Relaxed structures from a DFT study of the aqueous equilibrium [Hf(OH)6]²⁻ + H2O2 ⇌ [Hf(O2)(OH)4(H2O)]²⁻ + H2O; ligand, in any protonation state: peroxide

They can include metastable forms and fragments. Learned potentials proposed many of the starting structures.

A dissolved species (6 H, 1 Hf and 7 O atoms, charge -2, singlet), relaxed in B3LYP-D4 in a continuum of water:
14
pbc="F F F"
Hf -0.061 0.329 -0.213
O -0.084 -1.852 -0.148
O 0.128 -2.442 1.178
O 0.653 0.075 1.781
O -0.513 -0.052 -2.204
O -0.329 2.395 -0.337
O -2.033 0.326 0.554
O 1.989 0.593 -0.652
H 2.217 0.761 -1.576
H 1.607 0.182 1.902
H -0.366 -0.913 -2.618
H -1.2 2.765 -0.142
H 0.391 -1.628 1.689
H -2.398 -0.539 0.785

A dissolved species (4 H, 1 Hf and 6 O atoms, charge -2, singlet), relaxed in B3LYP-D4 in a continuum of water:
11
pbc="F F F"
Hf -0.031 0.088 -0.047
O -0.401 1.454 -1.576
O -0.784 2.023 -0.228
O 1.977 0.512 0.413
O 0.775 -1.368 -1.342
O -0.316 0.019 2.042
O -1.793 -1.056 -0.132
H 2.144 1.073 1.183
H 1.659 -1.2 -1.695
H -1.226 -0.066 2.357
H -2.005 -1.479 -0.976

A dissolved species (6 H, 1 Hf and 7 O atoms, charge -2, singlet), relaxed in B3LYP-D4 in a continuum of water:
14
pbc="F F F"
Hf -0.056 0.336 -0.351
O -0.08 -1.847 -0.378
O 0.532 -2.508 0.779
O 1.016 -0.016 1.473
O -0.929 0.034 -2.211
O -0.244 2.414 -0.345
O -1.845 0.368 0.781
O 1.848 0.53 -1.217
H 2.611 0.731 -0.66
H 0.509 0.183 2.273
H -1.035 -0.841 -2.607
H -1.026 2.81 0.062
H 0.853 -1.709 1.283
H -2.153 -0.484 1.117

A dissolved species (4 H, 1 Hf and 6 O atoms, charge -2, singlet), relaxed in B3LYP-D4 in a continuum of water:
11
pbc="F F F"
Hf 0.179 -0.008 -0.169
O 0.775 -2.001 -0.244
O 0.777 -1.381 -1.623
O -0.153 1.539 -1.551
O 1.995 0.963 0.211
O -1.903 -0.314 -0.241
O -0.019 0.03 1.937
H -0.88 1.434 -2.18
H 2.361 0.953 1.105
H -2.308 -0.85 0.454
H -0.823 -0.364 2.301

A dissolved species (6 H, 1 Hf and 7 O atoms, charge -2, singlet), relaxed in B3LYP-D4 in a continuum of water:
14
pbc="F F F"
Hf -0.304 -0.36 0.057
O 2.049 1.333 -1.054
O 1.527 -0.037 -1.087
O 0.576 -1.113 1.815
O -1.376 0.62 -1.478
O -0.134 -2.237 -0.815
O -2.188 -0.675 0.897
O 0.188 1.589 0.796
H 0.728 -0.536 2.575
H -0.849 1.006 -2.191
H 0.67 -2.538 -1.258
H -2.971 -0.39 0.407
H 1.477 1.717 -0.333
H 0.607 1.622 1.667

A dissolved species (6 H, 1 Hf and 7 O atoms, charge -2, singlet), relaxed in B3LYP-D4 in a continuum of water:
14
pbc="F F F"
Hf -0.07 -0.313 0.05
O 2.366 1.219 -1.138
O 1.795 -0.126 -1.039
O 0.816 -0.809 1.876
O -1.162 0.228 -1.656
O 0.089 -2.309 -0.558
O -1.889 -0.372 1.098
O 0.324 1.777 0.393
H 0.329 -0.833 2.709
H -2.088 0.5 -1.61
H -0.123 -2.526 -1.476
H -2.698 -0.151 0.617
H 1.718 1.717 -0.561
H 0.595 1.998 1.295

A dissolved species (6 H, 1 Hf and 7 O atoms, charge -2, singlet), relaxed in B3LYP-D4 in a continuum of water:
14
pbc="F F F"
Hf -0.165 -0.303 0.125
O 2.255 1.205 -1.124
O 1.69 -0.14 -0.986
O 0.757 -0.786 1.94
O -1.308 0.225 -1.567
O -0.025 -2.312 -0.451
O -1.989 -0.325 1.145
O 0.244 1.788 0.434
H 0.282 -0.805 2.781
H -0.833 0.322 -2.403
H -0.266 -2.546 -1.357
H -2.792 -0.057 0.678
H 1.619 1.712 -0.541
H 0.532 2.023 1.327

A dissolved species (4 H, 1 Hf and 6 O atoms, charge -2, singlet), relaxed in B3LYP-D4 in a continuum of water:
11
pbc="F F F"
Hf 0.148 0.045 -0.101
O 0.042 1.008 -1.944
O 0.335 -0.466 -2.114
O 0.458 -1.919 0.597
O -0.165 1.808 1.009
O 2.153 0.363 0.433
O -1.894 -0.403 0.161
H -0.256 -2.555 0.452
H -1.057 2.179 1.006
H -2.514 0.337 0.09
H 2.75 -0.396 0.411

A dissolved species (6 H, 1 Hf and 7 O atoms, charge -2, singlet), relaxed in B3LYP-D4 in a continuum of water:
14
pbc="F F F"
Hf 0.064 -0.202 -0.419
O 1.407 0.222 1.251
O 0.764 0.345 2.563
O -0.237 1.8 -1.002
O -1.11 -0.88 -2.011
O -1.416 0.148 1.087
O 0.004 -2.235 0.138
O 1.871 -0.216 -1.438
H -0.194 0.308 2.289
H -1.056 2.256 -0.765
H -1.421 -0.216 -2.642
H -1.844 1.015 1.067
H 0.476 -2.481 0.945
H 2.691 0.135 -1.066

A dissolved species (6 H, 1 Hf and 7 O atoms, charge -2, singlet), relaxed in B3LYP-D4 in a continuum of water:
14
pbc="F F F"
Hf -0.388 -0.182 -0.099
O 0.778 0.564 1.577
O 2.185 0.871 1.303
O -0.688 1.793 -0.771
O -1.418 -0.818 -1.792
O -1.969 -0.064 1.27
O -0.153 -2.207 0.397
O 1.555 -0.141 -1.022
H 2.248 0.534 0.364
H -0.343 2.521 -0.237
H -1.617 -0.207 -2.513
H -2.362 0.805 1.431
H 0.2 -2.467 1.258
H 1.97 -1.003 -1.164

A dissolved species (4 H, 1 Hf and 6 O atoms, charge -2, singlet), relaxed in B3LYP-D4 in a continuum of water:
11
pbc="F F F"
Hf 0.139 -0.035 -0.14
O 0.094 1.427 -1.625
O 1.166 0.398 -1.904
O 1.308 -1.713 0.344
O 1.319 0.995 1.264
O -1.484 0.76 0.953
O -1.223 -1.416 -0.937
H -2.169 -1.341 -0.759
H 2.211 -1.558 0.652
H 1.006 1.856 1.572
H -2.367 0.625 0.582

A dissolved species (6 H, 1 Hf and 7 O atoms, charge -2, singlet), relaxed in B3LYP-D4 in a continuum of water:
14
pbc="F F F"
Hf 0.056 0.176 0.393
O -0.536 -2.181 -1.562
O -0.215 -1.913 -0.157
O 0.48 2.194 0.728
O -0.598 0.428 -1.634
O 2.09 0.046 -0.148
O 0.39 -0.611 2.293
O -1.945 0.501 0.96
H 2.407 -0.819 -0.442
H 0.038 0.846 -2.232
H -2.549 0.915 0.329
H 1.365 2.519 0.516
H -0.359 -0.859 2.85
H -0.624 -1.242 -1.894

A dissolved species (6 H, 1 Hf and 7 O atoms, charge -2, singlet), relaxed in B3LYP-D4 in a continuum of water:
14
pbc="F F F"
Hf -0.174 -0.243 -0.458
O -1.394 -1.204 -1.855
O -0.188 -0.601 -2.515
O 0.958 -1.948 0.098
O -1.621 -0.862 0.982
O 1.656 0.766 -0.919
O 0.544 0.559 1.744
O -1.173 1.629 -0.524
H -0.698 2.35 -0.958
H -2.343 -1.404 0.635
H 2.162 1.092 -0.162
H 1.878 -1.959 -0.198
H -0.187 0.298 2.33
H 0.579 1.527 1.801

A dissolved species with 12 outer waters (30 H, 1 Hf and 19 O atoms, charge -2, singlet), relaxed in B3LYP-D4 in a continuum of water:
50
pbc="F F F"
Hf -0.129 0.02 -0.034
O -1.012 -1.163 -1.52
O 0.191 -0.485 -2.064
O 1.25 -1.383 0.757
O -1.652 -0.93 1.156
O 1.598 1.306 -0.353
O 0.039 1.069 2.049
O -1.29 1.747 -0.469
H -1.325 1.958 -1.417
H -2.042 -1.714 0.746
H 2.416 0.803 -0.509
H 2.172 -1.201 0.501
H -0.398 0.594 2.796
H -0.276 2.003 2.045
O -0.653 3.642 1.331
H 0.314 3.77 1.207
H -0.92 3.059 0.569
O 2.137 3.518 1.001
H 2.47 3.278 1.878
H 1.979 2.641 0.534
O -1.11 -0.776 3.738
H -1.444 -0.956 2.813
H -0.277 -1.298 3.765
O 1.306 -2.127 3.317
H 1.295 -1.872 2.347
H 1.236 -3.093 3.323
O -1.115 -3.804 -1.7
H -1.008 -4.055 -2.629
H -1.055 -2.804 -1.69
O 1.293 -3.904 -0.294
H 0.433 -3.999 -0.763
H 1.226 -3.017 0.147
O 2.223 -2.237 -2.43
H 2.011 -2.945 -1.785
H 1.451 -1.613 -2.343
O -3.473 1.103 1.021
H -2.965 0.276 1.217
H -2.828 1.536 0.407
O -5.648 0.355 -0.455
H -6.414 0.728 0.006
H -4.867 0.636 0.089
O 3.707 -0.696 -0.709
H 3.302 -1.284 -1.397
H 4.638 -0.955 -0.652
O 1.471 3.089 -2.332
H 1.519 2.417 -1.586
H 1.237 3.923 -1.899
O -0.663 1.691 -3.487
H -0.4 0.844 -3.046
H 0.049 2.304 -3.196

A dissolved species with 12 outer waters (30 H, 1 Hf and 19 O atoms, charge -2, singlet), relaxed in B3LYP-D4 in a continuum of water:
50
pbc="F F F"
Hf 0.355 -0.246 0.9
O -0.669 -1.55 -0.374
O 0.299 -0.738 -1.156
O 1.92 -1.646 1.324
O -0.842 -1.143 2.397
O 1.932 1.076 0.199
O 1.052 0.841 2.876
O -0.992 1.383 0.726
H -0.587 2.146 0.271
H -1.482 -1.8 2.091
H 2.392 1.5 0.938
H 2.656 -1.566 0.691
H 0.314 0.875 3.534
H 1.772 0.314 3.307
O 0.276 3.056 -3.504
H 1.109 2.882 -3.968
H -0.165 2.172 -3.425
O -2.142 -1.627 -3.996
H -2.81 -1.837 -4.665
H -2.609 -1.643 -3.119
O -0.992 0.739 -2.984
H -1.377 0.05 -3.564
H -0.511 0.219 -2.279
O -3.016 1.323 -1.13
H -2.411 1.245 -1.902
H -2.374 1.317 -0.374
O 0.533 -2.407 -3.322
H -0.367 -2.255 -3.672
H 0.558 -1.83 -2.521
O 2.916 -0.975 3.684
H 2.629 -1.317 2.783
H 3.84 -0.706 3.574
O 3.759 -0.604 -0.794
H 3.113 0.086 -0.462
H 4.624 -0.311 -0.474
O 0.701 3.304 -0.72
H 1.221 2.494 -0.468
H 0.582 3.241 -1.693
O -1.256 0.584 4.364
H -1.769 1.284 3.899
H -1.239 -0.162 3.698
O -2.531 2.384 2.648
H -1.95 2.037 1.906
H -2.27 3.31 2.759
O 1.246 -4.204 1.717
H 1.505 -3.25 1.569
H 1.661 -4.442 2.558
O -3.104 -1.5 -1.455
H -2.195 -1.559 -1.045
H -3.309 -0.545 -1.345

A dissolved species with 12 outer waters (30 H, 1 Hf and 19 O atoms, charge -2, singlet), relaxed in B3LYP-D4 in a continuum of water:
50
pbc="F F F"
Hf 0.109 0.393 0.558
O 0.564 -1.783 0.548
O 1.429 -2.245 1.624
O 1.23 0.25 2.368
O -0.809 -0.008 -1.257
O -0.454 2.384 0.691
O -1.653 -0.081 1.661
O 1.947 0.863 -0.352
H 2.71 0.973 0.244
H 0.712 0.156 3.187
H -1.067 -0.89 -1.591
H -1.381 2.53 0.946
H 1.575 -1.379 2.105
H -2.019 -0.947 1.411
O 0.167 4.525 -0.762
H -0.628 4.745 -1.27
H -0.091 3.732 -0.206
O 3.741 1.07 2.006
H 2.835 0.751 2.271
H 4.31 0.289 2.071
O 1.247 -2.902 -1.782
H 1.713 -2.14 -2.2
H 1.044 -2.55 -0.872
O -1.422 -2.607 -2.248
H -0.449 -2.803 -2.228
H -1.689 -2.68 -3.176
O -3.442 1.87 1.065
H -2.854 1.117 1.341
H -3.382 1.846 0.085
O 2.471 -0.549 -2.646
H 2.372 -0.085 -1.774
H 1.785 -0.106 -3.187
O -0.358 -3.304 3.438
H 0.302 -2.989 2.772
H -1.142 -3.515 2.908
O -1.861 -2.974 0.604
H -2.029 -2.976 -0.356
H -0.944 -2.596 0.654
O -0.985 -0.611 4.235
H -0.758 -1.558 4.123
H -1.295 -0.359 3.324
O 0.277 1.073 -3.553
H 0.819 1.812 -3.189
H -0.154 0.696 -2.746
O 1.917 2.882 -2.185
H 1.33 3.553 -1.769
H 1.979 2.17 -1.496
O -2.959 1.575 -1.718
H -2.603 2.385 -2.113
H -2.16 0.999 -1.566

A dissolved species with 12 outer waters (30 H, 1 Hf and 19 O atoms, charge -2, singlet), relaxed in B3LYP-D4 in a continuum of water:
50
pbc="F F F"
Hf 0.35 -0.013 0.704
O 0.386 -2.117 1.374
O 1.427 -2.459 2.334
O 1.773 0.17 2.285
O -0.888 -0.853 -0.752
O 0.007 1.958 0.096
O -1.177 0.37 2.145
O 2.044 -0.157 -0.493
H 2.909 0.084 -0.121
H 1.46 0.604 3.092
H -0.882 -1.817 -0.891
H -0.914 2.251 0.228
H 1.766 -1.548 2.551
H -1.572 -0.434 2.528
O 0.66 2.618 -2.398
H 0.174 3.426 -2.619
H 0.429 2.427 -1.441
O -2.861 2.093 0.906
H -2.321 1.467 1.456
H -3.156 1.52 0.162
O 2.056 -0.946 -3.038
H 1.18 -0.603 -3.312
H 2.112 -0.663 -2.08
O -3.117 0.924 -3.764
H -2.153 0.714 -3.66
H -3.151 1.885 -3.887
O 4.216 0.697 1.372
H 3.337 0.514 1.812
H 4.781 -0.047 1.626
O 2.149 -3.669 -3.18
H 2.805 -3.858 -3.867
H 2.111 -2.679 -3.137
O -0.163 1.909 4.058
H -0.864 2.245 4.635
H -0.623 1.33 3.38
O -0.52 0.263 -3.227
H -0.114 1.139 -3.016
H -0.67 -0.148 -2.334
O -1.875 -2.426 2.796
H -1.614 -2.706 3.685
H -1.024 -2.383 2.279
O -3.414 0.167 -1.053
H -2.517 -0.238 -0.932
H -3.412 0.474 -1.986
O 0.987 3.616 2.121
H 0.611 3.12 2.881
H 0.711 3.067 1.349
O -0.347 -3.757 -0.6
H 0.009 -3.274 0.194
H -1.104 -4.258 -0.262
